Relaxed structures: F-43m ZnSe(110) on R-3m Sr2NBr(10-14)

3 cells of ZnSe(110) on 2 of Sr2NBr(10-14), with [1-10] along [1-210]; the film is strained by +1.3% and −1.7% in the plane and −0.1% along its normal. The learned potential PET-MAD placed the film on the substrate, for up to three pairs of terminations. DFT then relaxed up to 6 Å on each side of the interface, with the rest of the substrate held and the rest of the film rigid, and the same atoms of each slab alone.

The interface (14 Br, 14 N, 30 Se, 28 Sr and 30 Zn atoms), relaxed in r2SCAN+rVV10:
116
Lattice="3.9231 0 0 0 17.1536 0 0 0 51.84" pbc="T T F"
Br 3.918 2.003 6.609
Sr 1.963 4.688 6.632
Br 3.918 10.58 6.609
Sr 1.963 13.265 6.632
N 3.92 6.227 7.042
N 3.92 14.804 7.042
Sr 1.958 8.01 7.078
Sr 1.958 16.586 7.078
Sr 3.919 6.427 9.514
Sr 3.919 15.004 9.514
Br 1.96 3.846 9.691
N 1.958 8.18 9.703
Br 1.96 12.422 9.691
N 1.958 16.757 9.703
Sr 0.001 1.31 9.919
Sr 0.001 9.887 9.919
Sr 1.962 8.246 12.326
Sr 1.962 16.823 12.326
N 0 1.399 12.584
Br 0 5.688 12.584
N 0 9.976 12.584
Br 0 14.264 12.584
Sr 1.962 3.128 12.842
Sr 1.962 11.705 12.842
Sr 0 1.464 15.211
Sr 0 10.041 15.211
N 1.962 3.193 15.469
Br 1.962 7.482 15.469
N 1.962 11.77 15.469
Br 1.962 16.059 15.469
Sr 0 4.923 15.727
Sr 0 13.5 15.727
Sr 1.962 3.259 18.096
Sr 1.962 11.835 18.096
Br 0 0.7 18.354
N 0 4.988 18.354
Br 0 9.276 18.354
N 0 13.565 18.354
Sr 1.962 6.717 18.611
Sr 1.962 15.294 18.611
Sr 3.922 5.066 20.997
Sr 3.922 13.611 20.986
N 1.96 6.738 21.192
Br 1.96 2.449 21.259
Br 1.96 11.11 21.27
N 1.96 15.38 21.257
Sr 3.921 17.117 21.423
Sr 3.922 8.467 21.457
Sr 1.96 15.411 23.789
N 3.921 8.6 23.907
N 3.92 0.151 23.953
Sr 1.96 6.861 23.962
Br 3.921 4.238 24.066
Br 3.922 13.027 24.245
Sr 1.96 10.158 24.343
Sr 1.959 1.855 24.396
Zn 3.92 16.93 25.805
Se 1.96 5.65 27.01
Se 1.958 16.814 27.064
Se 1.959 11.33 27.195
Zn 3.922 6.838 27.551
Zn 3.921 12.56 27.678
Se 3.922 2.734 28.895
Zn 1.961 4.116 29.083
Se 3.922 8.534 29.222
Zn 1.96 9.935 29.206
Se 3.921 14.308 29.247
Zn 1.96 15.761 29.258
Zn 3.921 1.553 30.994
Se 1.96 5.628 31.089
Se 1.96 11.402 31.15
Se 1.96 0.044 31.17
Zn 3.921 7.041 31.208
Zn 3.921 12.83 31.201
Se 3.921 2.832 33.129
Zn 1.96 4.276 33.129
Se 3.921 8.55 33.129
Zn 1.96 9.994 33.129
Se 3.921 14.268 33.129
Zn 1.96 15.712 33.129
Zn 3.921 1.417 35.123
Se 1.96 5.691 35.123
Zn 3.921 7.135 35.123
Se 1.96 11.409 35.123
Zn 3.921 12.853 35.123
Se 1.96 17.127 35.123
Se 3.921 2.832 37.118
Zn 1.96 4.276 37.118
Se 3.921 8.55 37.118
Zn 1.96 9.994 37.118
Se 3.921 14.268 37.118
Zn 1.96 15.712 37.118
Zn 3.921 1.417 39.113
Se 1.96 5.691 39.112
Zn 3.921 7.135 39.113
Se 1.96 11.409 39.112
Zn 3.921 12.853 39.113
Se 1.96 17.127 39.112
Se 3.922 2.813 41.123
Zn 1.962 4.266 41.077
Se 3.922 8.531 41.123
Zn 1.962 9.984 41.077
Se 3.922 14.249 41.123
Zn 1.962 15.702 41.077
Se 1.96 5.695 43.073
Se 1.96 11.413 43.073
Se 1.96 17.131 43.073
Zn 0 1.431 43.179
Zn 0 7.149 43.179
Zn 0 12.867 43.179
Zn 1.956 3.864 44.6
Zn 1.956 9.582 44.6
Zn 1.956 15.3 44.6
Se 3.92 2.709 45.244
Se 3.92 8.427 45.244
Se 3.92 14.145 45.244

The strained slab of F-43m ZnSe(110) alone (30 Se and 30 Zn atoms), relaxed in r2SCAN+rVV10:
60
Lattice="3.9231 0 0 0 17.1536 0 0 0 32" pbc="T T F"
Se 1.955 5.521 6.875
Se 1.955 11.239 6.875
Se 1.953 16.956 6.877
Zn 3.913 0.956 7.52
Zn 3.916 6.676 7.52
Zn 3.915 12.393 7.521
Zn 1.96 4.244 8.942
Zn 1.959 9.962 8.942
Zn 1.959 15.679 8.943
Se 3.919 2.79 9.048
Se 3.919 8.508 9.048
Se 3.919 14.225 9.048
Zn 3.921 1.362 11.044
Se 1.958 5.627 10.998
Zn 3.921 7.08 11.044
Se 1.956 11.343 10.998
Zn 3.919 12.796 11.044
Se 1.959 17.063 10.998
Se 3.919 2.79 13.01
Zn 1.957 4.234 13.01
Se 3.919 8.508 13.01
Zn 1.957 9.952 13.01
Se 3.919 14.226 13.01
Zn 1.957 15.67 13.01
Zn 3.919 1.375 15.004
Se 1.957 5.649 15.004
Zn 3.919 7.093 15.004
Se 1.957 11.367 15.004
Zn 3.919 12.811 15.004
Se 1.957 17.085 15.004
Se 3.919 2.79 16.999
Zn 1.957 4.234 16.999
Se 3.919 8.508 16.999
Zn 1.957 9.952 16.999
Se 3.919 14.226 16.999
Zn 1.957 15.67 16.999
Zn 3.919 1.375 18.994
Se 1.957 5.649 18.993
Zn 3.919 7.093 18.994
Se 1.957 11.367 18.993
Zn 3.919 12.811 18.994
Se 1.957 17.085 18.993
Se 3.92 2.771 21.004
Zn 1.959 4.224 20.958
Se 3.92 8.489 21.004
Zn 1.959 9.942 20.958
Se 3.92 14.207 21.004
Zn 1.959 15.66 20.958
Se 1.957 5.653 22.954
Se 1.957 11.371 22.954
Se 1.957 17.089 22.954
Zn 3.921 1.389 23.06
Zn 3.921 7.107 23.06
Zn 3.921 12.825 23.06
Zn 1.954 3.822 24.481
Zn 1.954 9.54 24.481
Zn 1.954 15.258 24.481
Se 3.917 2.667 25.125
Se 3.917 8.385 25.125
Se 3.917 14.103 25.125
